Relaxed surfaces of Fe5Co4 (I4/mmm)

Miller indices refer to the conventional cell with roughly a = 2.8 Å, c = 25.5 Å. A slab's termination, or an adsorbate's site, needn't be the most stable one. Unless it was free, the lattice is the bulk crystal's, which may come from another functional.

A (1 0 11) slab (24 Co and 30 Fe atoms, net moment 131.3 μB), relaxed in r2SCAN:
54
Lattice="2.8343 0 0 -1.4172 20.1975 0 0 0 24.6975" pbc="T T F"
Fe 0 12.795 7.139
Co 1.417 14.717 7.368
Fe 0 16.734 7.467
Co 1.417 18.719 7.758
Fe 1.417 0.514 7.864
Co 0 2.492 8.156
Fe 1.417 4.489 8.241
Co 0 6.469 8.506
Fe 1.417 8.44 8.594
Fe 0 10.52 8.809
Co 1.417 12.518 9.051
Fe 0 14.541 9.272
Co 1.417 16.535 9.47
Fe 0 18.532 9.652
Co 0 0.322 9.878
Fe 1.417 2.314 10.053
Co 0 4.308 10.248
Fe 1.417 6.293 10.408
Fe 0 8.353 10.636
Co 1.417 10.339 10.814
Fe 0 12.335 11.046
Co 1.417 14.334 11.26
Fe 0 16.34 11.455
Co 1.417 18.336 11.667
Fe 1.417 0.134 11.871
Co 0 2.125 12.068
Fe 1.417 4.114 12.226
Fe 0 6.165 12.471
Co 1.417 8.154 12.629
Fe 0 10.144 12.826
Co 1.417 12.139 13.03
Fe 0 14.136 13.243
Co 1.417 16.142 13.437
Fe 0 18.141 13.651
Co 1.417 20.137 13.884
Fe 1.417 1.925 14.062
Fe 0 3.985 14.289
Co 1.417 5.97 14.45
Fe 0 7.965 14.644
Co 1.417 9.956 14.82
Fe 0 11.944 15.045
Co 1.417 13.941 15.228
Fe 0 15.934 15.426
Co 1.417 17.958 15.647
Fe 0 19.955 15.889
Fe 0 1.838 16.103
Co 1.417 3.809 16.192
Fe 0 5.789 16.456
Co 1.417 7.786 16.542
Fe 0 9.765 16.834
Co 1.417 11.757 16.94
Fe 0 13.742 17.231
Co 1.417 15.759 17.329
Fe 0 17.681 17.559

A (103) slab (16 Co and 20 Fe atoms, net moment 88.5 μB), relaxed in r2SCAN:
36
Lattice="2.8343 0 0 -1.4172 13.5279 0 0 0 24.0285" pbc="T T F"
Co 1.417 0.931 7.191
Fe 0 5.447 7.198
Fe 1.417 9.935 7.179
Fe 1.417 12.679 7.938
Co 1.417 3.647 8.012
Co 0 8.179 8.022
Fe 0 1.822 8.837
Fe 1.417 6.388 8.9
Co 0 10.864 8.866
Co 1.417 0.002 9.769
Fe 0 4.488 9.758
Fe 1.417 9.047 9.775
Co 1.417 2.702 10.672
Co 0 7.26 10.703
Fe 1.417 11.748 10.667
Fe 0 0.913 11.548
Fe 1.417 5.473 11.582
Co 0 9.957 11.568
Fe 0 3.601 12.447
Fe 1.417 8.161 12.481
Co 0 12.645 12.46
Co 1.417 1.814 13.326
Co 0 6.372 13.356
Fe 1.417 10.854 13.361
Fe 0 0.027 14.254
Fe 1.417 4.586 14.27
Co 0 9.072 14.259
Fe 0 2.686 15.128
Fe 1.417 7.252 15.191
Co 0 11.738 15.162
Co 1.417 0.895 16.007
Co 0 5.428 16.016
Fe 1.417 9.923 16.091
Fe 1.417 3.627 16.83
Co 0 8.143 16.837
Fe 1.417 12.667 16.849

A (1 0 13) slab (28 Co and 35 Fe atoms, net moment 154 μB), relaxed in r2SCAN with the first 23 atoms held:
63
Lattice="2.8343 0 0 -1.4172 22.4575 0 0 0 25.2763" pbc="T T F"
Co 0 19.782 10.667
Co 0 9.558 10.869
Fe 1.417 21.758 11.023
Fe 1.417 11.531 11.222
Co 1.417 1.273 11.375
Co 0 13.507 11.578
Fe 0 3.244 11.723
Fe 1.417 15.482 11.932
Fe 1.417 5.263 12.142
Co 0 17.457 12.287
Co 0 7.233 12.49
Fe 1.417 19.433 12.643
Fe 1.417 9.206 12.842
Co 0 21.406 12.996
Co 0 11.182 13.198
Fe 0 0.918 13.344
Fe 1.417 13.157 13.553
Fe 1.417 2.938 13.763
Co 0 15.132 13.908
Co 0 4.908 14.111
Fe 1.417 17.107 14.264
Fe 1.417 6.881 14.463
Co 0 19.081 14.617
Fe 0 0.04 7.159
Fe 1.417 12.274 7.362
Co 1.417 1.938 7.525
Co 0 14.177 7.727
Fe 0 3.946 7.786
Fe 1.417 16.175 7.981
Co 1.417 5.897 8.21
Co 0 18.134 8.422
Fe 0 7.845 8.481
Fe 1.417 20.106 8.634
Fe 1.417 9.893 8.873
Co 0 22.082 9.048
Co 0 11.862 9.249
Fe 0 1.628 9.413
Fe 1.417 13.862 9.613
Co 1.417 3.599 9.762
Co 0 15.833 9.964
Fe 0 5.565 10.095
Fe 1.417 17.812 10.298
Fe 1.417 7.595 10.514
Co 0 8.854 14.812
Fe 1.417 21.045 14.976
Fe 1.417 10.827 15.188
Fe 1.417 0.623 15.39
Co 0 12.804 15.521
Co 0 2.589 15.7
Fe 1.417 14.774 15.873
Fe 1.417 4.582 16.108
Co 0 16.776 16.237
Co 0 6.542 16.39
Fe 1.417 18.749 16.615
Fe 1.417 8.515 16.785
Fe 0 20.802 16.999
Co 0 10.491 17.07
Co 0 0.302 17.275
Fe 1.417 12.446 17.5
Fe 1.417 2.266 17.665
Co 0 14.46 17.76
Co 0 4.194 17.936
Fe 1.417 16.36 18.124

A (1 0 13) slab (28 Co and 35 Fe atoms, net moment 154 μB), relaxed in r2SCAN:
63
Lattice="2.8343 0 0 -1.4172 22.4575 0 0 0 26.6876" pbc="T T F"
Fe 0 11.515 7.162
Co 1.417 13.415 7.546
Fe 0 15.417 7.808
Co 1.417 17.365 8.271
Fe 0 19.338 8.529
Fe 0 9.15 8.695
Co 1.417 11.079 9.041
Co 1.417 21.282 8.972
Fe 1.417 0.807 9.206
Fe 0 13.088 9.426
Co 0 2.764 9.608
Fe 1.417 4.724 9.843
Co 1.417 15.055 9.791
Fe 0 17.028 10.142
Fe 0 6.792 10.204
Co 1.417 18.987 10.525
Co 1.417 8.768 10.608
Fe 0 20.957 10.85
Fe 0 10.745 11.018
Co 0 0.473 11.192
Co 1.417 12.718 11.388
Fe 1.417 2.442 11.493
Fe 0 14.702 11.752
Fe 0 4.478 11.868
Co 1.417 16.669 12.136
Co 1.417 6.444 12.196
Fe 0 18.641 12.5
Fe 0 8.41 12.583
Co 1.417 20.608 12.846
Co 1.417 10.384 12.971
Fe 1.417 0.122 13.149
Fe 0 12.363 13.344
Fe 0 2.147 13.538
Co 1.417 14.342 13.716
Co 1.417 4.118 13.842
Fe 0 16.316 14.105
Fe 0 6.085 14.188
Co 1.417 18.282 14.492
Co 1.417 8.057 14.552
Fe 0 20.248 14.819
Fe 0 10.024 14.935
Fe 1.417 22.284 15.195
Co 1.417 12.008 15.299
Co 1.417 1.795 15.496
Fe 0 13.981 15.67
Fe 0 3.769 15.837
Co 1.417 15.958 16.08
Co 1.417 5.739 16.163
Fe 0 7.698 16.545
Fe 0 17.934 16.484
Fe 1.417 20.002 16.844
Co 1.417 9.671 16.896
Co 0 21.962 17.079
Fe 0 11.638 17.262
Fe 0 1.462 17.482
Co 1.417 13.647 17.647
Co 1.417 3.444 17.716
Fe 0 15.576 17.992
Fe 0 5.388 18.159
Co 1.417 7.361 18.417
Fe 0 9.309 18.88
Co 1.417 11.311 19.141
Fe 0 13.211 19.526

A (105) slab (20 Co and 25 Fe atoms, net moment 109.8 μB), relaxed in r2SCAN with the first 17 atoms held:
45
Lattice="2.8343 0 0 -1.4172 14.6676 0 0 0 26.2898" pbc="T T F"
Fe 0 1.119 10.925
Co 0 7.515 11.216
Co 0 13.858 11.479
Fe 1.417 5.594 11.775
Fe 1.417 11.929 12.033
Fe 0 3.597 12.292
Co 0 10.001 12.588
Co 1.417 1.676 12.85
Fe 1.417 8.071 13.142
Fe 1.417 14.418 13.406
Co 0 6.146 13.698
Co 0 12.488 13.96
Fe 1.417 4.224 14.257
Fe 1.417 10.56 14.515
Fe 0 2.228 14.773
Co 0 8.631 15.069
Co 1.417 0.307 15.332
Fe 1.417 14.641 7.165
Fe 0 6.369 7.451
Co 0 12.788 7.719
Co 1.417 4.473 7.979
Fe 1.417 10.823 8.179
Fe 0 2.517 8.377
Co 0 8.886 8.749
Co 1.417 0.587 8.994
Fe 1.417 6.984 9.293
Fe 1.417 13.3 9.563
Fe 0 4.967 9.818
Co 0 11.366 10.106
Co 1.417 3.033 10.359
Fe 1.417 9.436 10.626
Fe 1.417 6.71 15.658
Fe 1.417 13.048 15.92
Co 0 4.774 16.177
Co 0 11.116 16.419
Fe 1.417 2.844 16.729
Fe 1.417 9.169 17.033
Fe 0 0.827 17.264
Co 0 7.244 17.528
Co 0 13.592 17.791
Fe 1.417 5.305 18.099
Fe 1.417 11.649 18.343
Co 0 3.353 18.576
Co 0 9.764 18.802
Fe 1.417 1.468 19.101

A (1 0 15) slab (28 Co and 35 Fe atoms, net moment 154.1 μB), relaxed in r2SCAN:
63
Lattice="2.8343 0 0 -1.4172 24.8356 0 0 0 23.9306" pbc="T T F"
Fe 0 1.492 7.17
Fe 1.417 9.807 7.205
Co 0 18.053 7.227
Co 1.417 3.355 7.65
Fe 1.417 19.954 7.614
Co 0 11.676 7.696
Fe 0 5.301 8.023
Fe 1.417 13.651 8.079
Co 0 21.884 8.145
Fe 1.417 7.329 8.523
Fe 1.417 23.842 8.461
Co 0 15.61 8.579
Co 1.417 0.957 9.023
Fe 1.417 17.546 9.02
Co 0 9.268 9.055
Fe 0 2.917 9.523
Fe 1.417 11.237 9.565
Co 0 19.499 9.565
Fe 1.417 4.926 10.029
Co 0 13.192 10.023
Fe 1.417 21.452 9.998
Co 0 6.865 10.482
Fe 1.417 15.148 10.463
Co 0 23.407 10.459
Fe 0 0.497 10.961
Fe 1.417 8.808 11.005
Co 0 17.09 11.005
Fe 1.417 2.491 11.533
Co 0 10.75 11.501
Fe 1.417 19.027 11.49
Co 0 4.436 11.97
Fe 1.417 12.706 11.965
Co 0 20.975 11.96
Fe 1.417 6.385 12.441
Co 0 14.661 12.429
Fe 1.417 22.921 12.397
Co 0 8.322 12.926
Fe 1.417 16.603 12.925
Fe 1.417 0.079 12.969
Co 0 18.546 13.448
Co 0 2.004 13.471
Fe 1.417 10.263 13.467
Fe 1.417 3.959 13.933
Co 0 12.22 13.907
Fe 1.417 20.486 13.901
Co 0 5.912 14.366
Fe 1.417 14.175 14.366
Fe 0 22.494 14.408
Fe 1.417 7.865 14.91
Co 0 16.143 14.876
Co 1.417 24.455 14.908
Co 0 9.801 15.351
Fe 1.417 18.082 15.407
Fe 1.417 1.57 15.47
Co 0 3.528 15.786
Fe 1.417 11.76 15.851
Fe 0 20.111 15.908
Co 0 13.736 16.234
Fe 1.417 5.458 16.316
Co 1.417 22.056 16.281
Co 0 7.358 16.703
Fe 1.417 15.604 16.726
Fe 0 23.92 16.761

A (1 1 10) slab (28 Co and 35 Fe atoms, net moment 153.7 μB), relaxed in r2SCAN:
63
Lattice="4.0083 0 0 0 16.2895 0 0 0 25.0328" pbc="T T F"
Co 0 11.255 7.232
Co 2.004 14.787 7.408
Fe 0 1.959 7.585
Fe 2.004 5.414 7.727
Fe 0 8.826 7.842
Fe 2.004 12.386 8.011
Fe 0 15.805 8.215
Co 2.004 3.082 8.418
Co 0 6.525 8.576
Co 2.004 10.016 8.63
Co 0 13.482 8.816
Fe 2.004 0.74 8.927
Fe 0 4.197 9.089
Fe 2.004 7.672 9.23
Fe 0 11.131 9.511
Fe 2.004 14.601 9.691
Co 0 1.837 9.915
Co 2.004 5.311 10.072
Co 0 8.775 10.215
Co 2.004 12.249 10.409
Fe 0 15.794 10.63
Fe 2.004 2.958 10.792
Fe 0 6.423 10.947
Fe 2.004 9.886 11.089
Fe 0 13.367 11.268
Co 2.004 0.608 11.484
Co 0 4.076 11.643
Co 2.004 7.546 11.791
Co 0 11.011 11.966
Fe 2.004 14.553 12.19
Fe 0 1.727 12.36
Fe 2.004 5.193 12.516
Fe 0 8.66 12.673
Fe 2.004 12.123 12.842
Co 0 15.665 13.067
Co 2.004 2.84 13.242
Co 0 6.311 13.39
Co 2.004 9.778 13.548
Fe 0 13.309 13.765
Fe 2.004 0.501 13.943
Fe 0 3.964 14.086
Fe 2.004 7.429 14.241
Fe 0 10.882 14.403
Co 2.004 14.427 14.624
Co 0 1.612 14.818
Co 2.004 5.076 14.961
Co 0 8.549 15.118
Fe 2.004 12.075 15.342
Fe 0 15.545 15.521
Fe 2.004 2.714 15.803
Fe 0 6.19 15.944
Fe 2.004 9.646 16.106
Co 0 13.194 16.217
Co 2.004 0.371 16.403
Co 0 3.861 16.456
Co 2.004 7.304 16.615
Fe 0 10.871 16.818
Fe 2.004 14.29 17.022
Fe 0 1.56 17.191
Fe 2.004 4.972 17.305
Fe 0 8.428 17.448
Co 2.004 11.889 17.625
Co 0 15.421 17.801

A (104) slab (32 Co and 40 Fe atoms, net moment 176.4 μB), relaxed in r2SCAN with the first 28 atoms held:
72
Lattice="2.8343 0 0 0 28.0758 0 0 0 24.3908" pbc="T T F"
Fe 0 19.453 10.268
Co 1.417 2.18 10.389
Co 0 13.048 10.539
Co 1.417 23.915 10.688
Co 0 6.707 10.838
Fe 1.417 17.51 10.959
Fe 0 0.311 11.113
Fe 1.417 11.177 11.262
Fe 0 22.042 11.411
Fe 1.417 4.843 11.565
Co 0 15.646 11.686
Co 1.417 26.514 11.836
Co 0 9.305 11.985
Co 1.417 20.173 12.135
Fe 0 2.9 12.256
Fe 1.417 13.777 12.41
Fe 0 24.642 12.558
Fe 1.417 7.432 12.707
Fe 0 18.309 12.861
Co 1.417 1.036 12.982
Co 0 11.904 13.132
Co 1.417 22.77 13.281
Co 0 5.563 13.431
Fe 1.417 16.366 13.552
Fe 0 27.243 13.706
Fe 1.417 10.032 13.855
Fe 0 20.897 14.004
Fe 1.417 3.699 14.158
Fe 0 5.239 7.187
Fe 1.417 16.066 7.314
Fe 0 26.928 7.466
Fe 1.417 9.715 7.611
Fe 0 20.672 7.747
Co 1.417 3.402 7.885
Co 0 14.268 8.04
Co 1.417 25.132 8.185
Co 0 7.891 8.279
Fe 1.417 18.688 8.327
Fe 0 1.488 8.462
Fe 1.417 12.346 8.611
Fe 0 23.204 8.765
Fe 1.417 6.02 8.969
Co 0 16.832 9.084
Co 1.417 27.693 9.236
Co 0 10.475 9.381
Co 1.417 21.33 9.539
Fe 0 4.052 9.674
Fe 1.417 14.924 9.829
Fe 0 25.79 9.977
Fe 1.417 8.579 10.109
Co 0 14.51 14.273
Co 1.417 25.363 14.4
Co 0 8.154 14.547
Co 1.417 19.019 14.697
Fe 0 1.73 14.855
Fe 1.417 12.612 15.033
Fe 0 23.471 15.192
Fe 1.417 6.265 15.335
Fe 0 17.141 15.463
Co 1.417 27.952 15.534
Co 0 10.743 15.675
Co 1.417 21.588 15.823
Co 0 4.371 15.978
Fe 1.417 15.183 16.162
Fe 0 26.068 16.261
Fe 1.417 8.859 16.409
Fe 1.417 2.511 16.634
Fe 0 19.708 16.565
Co 0 13.326 16.762
Co 1.417 24.236 16.896
Co 0 7.031 17.04
Co 1.417 17.862 17.188

A (105) slab (20 Co and 25 Fe atoms, net moment 110.2 μB), relaxed in r2SCAN:
45
Lattice="2.8343 0 0 -1.4172 14.6676 0 0 0 26.2836" pbc="T T F"
Fe 0 2.473 7.173
Co 0 8.931 7.485
Co 1.417 0.615 7.726
Fe 1.417 7.04 7.954
Fe 1.417 13.323 8.187
Fe 0 4.993 8.381
Co 0 11.382 8.762
Co 1.417 3.081 9
Fe 1.417 9.468 9.274
Fe 0 1.128 9.574
Co 0 7.517 9.866
Co 0 13.859 10.113
Fe 1.417 5.597 10.377
Fe 1.417 11.922 10.628
Fe 0 3.605 10.925
Co 0 9.998 11.235
Co 1.417 1.686 11.492
Fe 1.417 8.079 11.78
Fe 1.417 14.418 12.039
Co 0 6.144 12.318
Co 0 12.488 12.579
Fe 1.417 4.227 12.877
Fe 1.417 10.56 13.142
Fe 0 2.225 13.407
Co 0 8.632 13.704
Co 1.417 0.308 13.966
Fe 1.417 6.702 14.245
Fe 1.417 13.041 14.504
Co 0 4.766 14.792
Co 0 11.122 15.049
Fe 1.417 2.847 15.358
Fe 1.417 9.198 15.656
Fe 0 0.855 15.906
Co 0 7.261 16.17
Co 0 13.602 16.418
Fe 1.417 5.324 16.71
Fe 1.417 11.651 17.009
Co 0 3.371 17.284
Co 0 9.738 17.521
Fe 1.417 1.459 17.903
Fe 1.417 7.797 18.097
Fe 1.417 14.08 18.33
Co 0 5.837 18.558
Co 0 12.189 18.798
Fe 1.417 3.979 19.11

A (1 0 17) slab (32 Co and 40 Fe atoms, net moment 176.4 μB), relaxed in r2SCAN with the first 28 atoms held:
72
Lattice="2.8343 0 0 -1.4172 27.3009 0 0 0 24.6366" pbc="T T F"
Co 0 25.553 10.321
Co 0 19.215 10.482
Co 0 12.876 10.641
Co 0 6.539 10.802
Fe 0 0.167 10.9
Fe 1.417 21.135 11.07
Fe 1.417 14.795 11.228
Fe 1.417 8.456 11.386
Fe 1.417 2.122 11.556
Co 0 23.052 11.654
Co 0 16.714 11.815
Co 0 10.375 11.974
Co 0 4.037 12.136
Fe 1.417 24.967 12.234
Fe 1.417 18.633 12.403
Fe 1.417 12.294 12.561
Fe 1.417 5.955 12.72
Fe 0 26.922 12.889
Co 0 20.551 12.987
Co 0 14.213 13.148
Co 0 7.874 13.308
Co 0 1.536 13.469
Fe 1.417 22.466 13.567
Fe 1.417 16.132 13.736
Fe 1.417 9.793 13.895
Fe 1.417 3.454 14.053
Fe 0 24.421 14.223
Co 0 18.05 14.321
Fe 0 1.356 7.169
Fe 1.417 22.309 7.321
Fe 1.417 15.968 7.48
Fe 1.417 9.63 7.639
Co 1.417 3.196 7.74
Co 0 24.153 7.915
Co 0 17.814 8.074
Fe 0 5.118 8.239
Co 0 11.474 8.235
Fe 1.417 26.108 8.345
Fe 1.417 19.769 8.504
Fe 1.417 13.43 8.665
Fe 1.417 7.101 8.855
Co 1.417 0.723 8.99
Co 0 21.683 9.148
Co 0 15.344 9.308
Co 0 9.009 9.466
Fe 0 2.661 9.585
Fe 1.417 23.634 9.748
Fe 1.417 17.296 9.904
Fe 1.417 10.956 10.067
Fe 1.417 4.632 10.222
Co 0 11.711 14.474
Co 0 5.376 14.608
Co 1.417 26.339 14.772
Fe 1.417 19.969 14.894
Fe 1.417 13.631 15.057
Fe 1.417 7.31 15.258
Fe 1.417 0.978 15.419
Fe 0 21.954 15.573
Co 0 15.576 15.656
Co 0 9.227 15.766
Co 0 2.892 15.919
Co 1.417 23.855 16.09
Fe 1.417 17.496 16.268
Fe 1.417 11.139 16.388
Fe 1.417 4.814 16.52
Fe 0 25.783 16.677
Co 0 13.095 16.894
Fe 0 19.5 16.852
Co 0 6.686 17.017
Co 0 0.354 17.181
Co 1.417 21.37 17.346
Fe 1.417 14.943 17.476

A (1 0 17) slab (32 Co and 40 Fe atoms, net moment 175.5 μB), relaxed in r2SCAN:
72
Lattice="2.8343 0 0 -1.4172 27.3009 0 0 0 24.6468" pbc="T T F"
Co 0 5.376 7.214
Co 1.417 26.36 7.365
Fe 1.417 19.885 7.461
Fe 1.417 13.643 7.593
Fe 1.417 7.251 7.702
Fe 1.417 0.928 7.859
Fe 0 21.902 7.998
Co 0 15.481 8.175
Co 0 9.155 8.336
Co 0 2.856 8.456
Fe 1.417 17.434 8.578
Co 1.417 23.813 8.611
Fe 1.417 11.093 8.757
Fe 1.417 4.765 8.977
Fe 0 25.737 9.124
Fe 0 19.399 9.33
Co 0 13.013 9.417
Co 0 6.697 9.619
Co 0 0.372 9.772
Co 1.417 21.326 9.902
Fe 1.417 14.952 10.016
Fe 1.417 8.624 10.164
Fe 1.417 2.296 10.311
Fe 0 23.264 10.458
Fe 0 16.932 10.626
Co 0 10.553 10.73
Co 0 4.211 10.938
Co 1.417 25.177 11.083
Co 1.417 18.828 11.237
Fe 1.417 12.451 11.33
Fe 1.417 6.125 11.509
Fe 0 27.09 11.665
Fe 0 20.756 11.813
Fe 0 14.413 12.005
Co 0 8.045 12.104
Co 0 1.707 12.253
Co 1.417 22.669 12.393
Co 1.417 16.331 12.543
Fe 1.417 9.964 12.642
Fe 1.417 3.62 12.833
Fe 0 24.588 12.981
Fe 0 18.252 13.137
Fe 0 11.926 13.317
Co 0 5.548 13.409
Co 1.417 26.5 13.564
Co 1.417 20.165 13.708
Co 1.417 13.824 13.916
Fe 1.417 7.444 14.021
Fe 1.417 1.113 14.189
Fe 0 22.08 14.336
Fe 0 15.752 14.483
Fe 0 9.425 14.631
Co 0 3.051 14.745
Co 1.417 24.005 14.875
Co 1.417 17.679 15.028
Co 1.417 11.363 15.23
Fe 1.417 4.977 15.317
Fe 0 25.94 15.522
Fe 0 19.611 15.67
Fe 0 13.283 15.89
Co 0 0.563 16.036
Fe 0 6.943 16.069
Co 1.417 21.52 16.191
Co 1.417 15.221 16.311
Co 1.417 8.895 16.472
Fe 1.417 2.474 16.649
Fe 0 23.449 16.788
Fe 0 17.125 16.945
Fe 0 10.734 17.054
Fe 0 4.491 17.186
Co 1.417 25.318 17.282
Co 1.417 19 17.433

A (102) slab (32 Co and 40 Fe atoms, net moment 177 μB), relaxed in r2SCAN:
72
Lattice="2.8343 0 0 0 26.303 0 0 0 25.0521" pbc="T T F"
Fe 0 22.324 7.184
Co 1.417 3.243 7.344
Co 0 10.553 7.489
Fe 1.417 17.854 7.64
Fe 0 25.092 7.746
Fe 1.417 6.053 7.924
Co 0 13.315 8.097
Co 1.417 20.656 8.191
Fe 0 1.55 8.258
Fe 1.417 8.881 8.402
Co 0 16.144 8.629
Co 1.417 23.416 8.766
Fe 0 4.298 8.896
Fe 1.417 11.652 9.026
Fe 0 18.96 9.239
Co 1.417 26.159 9.376
Co 0 7.15 9.509
Fe 1.417 14.405 9.624
Fe 0 21.689 9.852
Co 1.417 2.603 10.006
Co 0 9.913 10.141
Fe 1.417 17.157 10.283
Fe 0 24.475 10.478
Fe 1.417 5.471 10.622
Co 0 12.703 10.778
Co 1.417 20.008 10.948
Fe 0 0.933 11.071
Fe 1.417 8.24 11.205
Co 0 15.479 11.372
Co 1.417 22.785 11.536
Fe 0 3.701 11.67
Fe 1.417 11.017 11.808
Fe 0 18.322 12.003
Co 1.417 25.553 12.155
Co 0 6.553 12.287
Fe 1.417 13.791 12.423
Fe 0 21.082 12.629
Co 1.417 2.017 12.765
Co 0 9.321 12.897
Fe 1.417 16.551 13.05
Fe 0 23.856 13.244
Fe 1.417 4.869 13.382
Co 0 12.089 13.516
Co 1.417 19.395 13.68
Fe 0 0.33 13.847
Fe 1.417 7.637 13.981
Co 0 14.866 14.105
Co 1.417 22.17 14.274
Fe 0 3.099 14.43
Fe 1.417 10.398 14.574
Fe 0 17.716 14.769
Co 1.417 24.96 14.911
Co 0 5.967 15.046
Fe 1.417 13.184 15.2
Fe 0 20.468 15.428
Co 1.417 1.42 15.543
Co 0 8.715 15.677
Fe 1.417 15.913 15.813
Fe 0 23.222 16.026
Fe 1.417 4.272 16.156
Co 0 11.457 16.286
Co 1.417 18.729 16.423
Fe 0 25.992 16.65
Fe 1.417 7.021 16.794
Co 0 14.218 16.861
Co 1.417 21.559 16.955
Fe 0 2.517 17.129
Fe 1.417 9.782 17.306
Fe 0 17.019 17.412
Co 1.417 24.321 17.563
Co 0 5.327 17.708
Fe 1.417 12.549 17.868

A (001) slab (4 Co and 5 Fe atoms, net moment 22 μB), relaxed in r2SCAN with the first 3 atoms held:
9
Lattice="2.8343 0 0 0 2.8343 0 0 0 25.5607" pbc="T T F"
Fe 1.417 1.417 11.333
Co 0 0 12.75
Fe 1.417 1.417 14.162
Co 0 0 7.197
Fe 1.417 1.417 8.465
Co 0 0 9.959
Fe 0 0 15.652
Co 1.417 1.417 17.095
Fe 0 0 18.434

A (1 1 14) slab (32 Co and 40 Fe atoms, net moment 176 μB), relaxed in r2SCAN with the first 28 atoms held:
72
Lattice="4.0083 0 0 0 19.0196 0 0 0 24.7845" pbc="T T F"
Co 0 5.635 10.336
Fe 2.004 13.946 10.51
Fe 0 3.199 10.644
Co 2.004 11.51 10.818
Co 0 0.761 10.948
Fe 2.004 9.078 11.13
Fe 0 17.343 11.254
Fe 2.004 6.588 11.378
Co 0 14.906 11.559
Co 2.004 4.156 11.689
Fe 0 12.467 11.864
Fe 2.004 1.721 11.997
Co 0 10.032 12.171
Co 2.004 18.302 12.302
Fe 0 7.6 12.483
Fe 2.004 15.865 12.607
Fe 0 5.11 12.731
Co 2.004 13.427 12.912
Co 0 2.678 13.042
Fe 2.004 10.989 13.217
Fe 0 0.243 13.35
Co 2.004 8.554 13.525
Co 0 16.824 13.655
Fe 2.004 6.122 13.836
Fe 0 14.386 13.96
Fe 2.004 3.632 14.084
Co 0 11.949 14.266
Co 2.004 1.2 14.396
Fe 0 13.522 7.234
Fe 2.004 2.805 7.327
Fe 0 10.968 7.377
Co 2.004 0.347 7.646
Co 0 8.546 7.8
Fe 2.004 16.832 7.872
Fe 0 6.059 7.998
Co 2.004 14.44 8.214
Co 0 3.676 8.343
Fe 2.004 12.047 8.37
Fe 0 1.285 8.5
Fe 2.004 9.552 8.625
Co 0 17.872 8.836
Co 2.004 7.126 8.966
Fe 0 15.467 9.048
Fe 2.004 4.715 9.194
Co 0 12.985 9.484
Co 2.004 2.248 9.611
Fe 0 10.558 9.772
Fe 2.004 18.832 9.894
Fe 0 8.064 10.033
Co 2.004 16.391 10.206
Fe 0 9.502 14.585
Fe 2.004 17.782 14.703
Co 0 7.07 14.87
Co 2.004 15.341 14.995
Fe 0 4.638 15.185
Fe 2.004 12.897 15.328
Fe 0 2.109 15.547
Co 2.004 10.449 15.627
Co 0 18.724 15.763
Fe 2.004 8.032 15.987
Fe 0 16.289 16.126
Co 2.004 5.616 16.221
Fe 2.004 3.232 16.433
Co 0 13.875 16.358
Fe 0 11.454 16.587
Fe 2.004 0.767 16.721
Co 0 9.024 16.862
Co 2.004 17.274 16.948
Fe 0 6.565 17.18
Fe 2.004 14.859 17.31
Co 0 4.053 17.396
Co 2.004 12.358 17.561

A (1 1 14) slab (32 Co and 40 Fe atoms, net moment 176.1 μB), relaxed in r2SCAN with the first 28 atoms held:
72
Lattice="4.0083 0 0 0 19.0196 0 0 0 24.836" pbc="T T F"
Co 0 1.799 10.387
Co 2.004 10.069 10.517
Fe 0 18.38 10.692
Fe 2.004 7.634 10.825
Co 0 15.945 11
Co 2.004 5.196 11.13
Fe 0 13.513 11.311
Fe 2.004 2.758 11.435
Fe 0 11.023 11.559
Co 2.004 0.321 11.741
Co 0 8.591 11.871
Fe 2.004 16.902 12.045
Fe 0 6.156 12.179
Co 2.004 14.467 12.353
Co 0 3.718 12.483
Fe 2.004 12.035 12.665
Fe 0 1.28 12.788
Fe 2.004 9.545 12.912
Co 0 17.862 13.094
Co 2.004 7.113 13.224
Fe 0 15.424 13.398
Fe 2.004 4.678 13.532
Co 0 12.988 13.706
Co 2.004 2.239 13.836
Fe 0 10.557 14.018
Fe 2.004 18.821 14.142
Fe 0 8.066 14.266
Co 2.004 16.384 14.447
Co 0 9.651 7.225
Fe 2.004 17.956 7.412
Fe 0 7.157 7.475
Fe 2.004 15.412 7.566
Co 0 4.743 7.836
Co 2.004 12.964 7.929
Fe 0 2.23 8.054
Fe 2.004 10.555 8.198
Co 2.004 8.141 8.427
Co 0 18.867 8.393
Fe 0 16.476 8.553
Fe 2.004 5.724 8.661
Fe 0 13.975 8.809
Co 2.004 3.285 9.019
Co 0 11.568 9.143
Fe 2.004 0.877 9.228
Fe 0 9.119 9.461
Co 2.004 17.419 9.667
Co 0 6.677 9.789
Fe 2.004 14.997 9.949
Fe 0 4.238 10.083
Fe 2.004 12.504 10.193
Co 0 5.632 14.579
Fe 2.004 13.945 14.753
Fe 0 3.19 14.892
Co 2.004 11.507 15.047
Co 0 0.752 15.17
Fe 2.004 9.072 15.363
Fe 0 17.304 15.597
Fe 2.004 6.542 15.731
Co 0 14.895 15.82
Co 2.004 4.139 15.945
Fe 0 12.46 16.169
Fe 2.004 1.711 16.289
Co 0 10.048 16.399
Co 2.004 18.338 16.444
Fe 0 7.663 16.611
Fe 2.004 15.955 16.784
Fe 0 5.19 16.903
Co 2.004 13.44 16.999
Co 0 2.656 17.138
Fe 2.004 11.002 17.36
Fe 0 0.203 17.454
Co 2.004 8.483 17.573
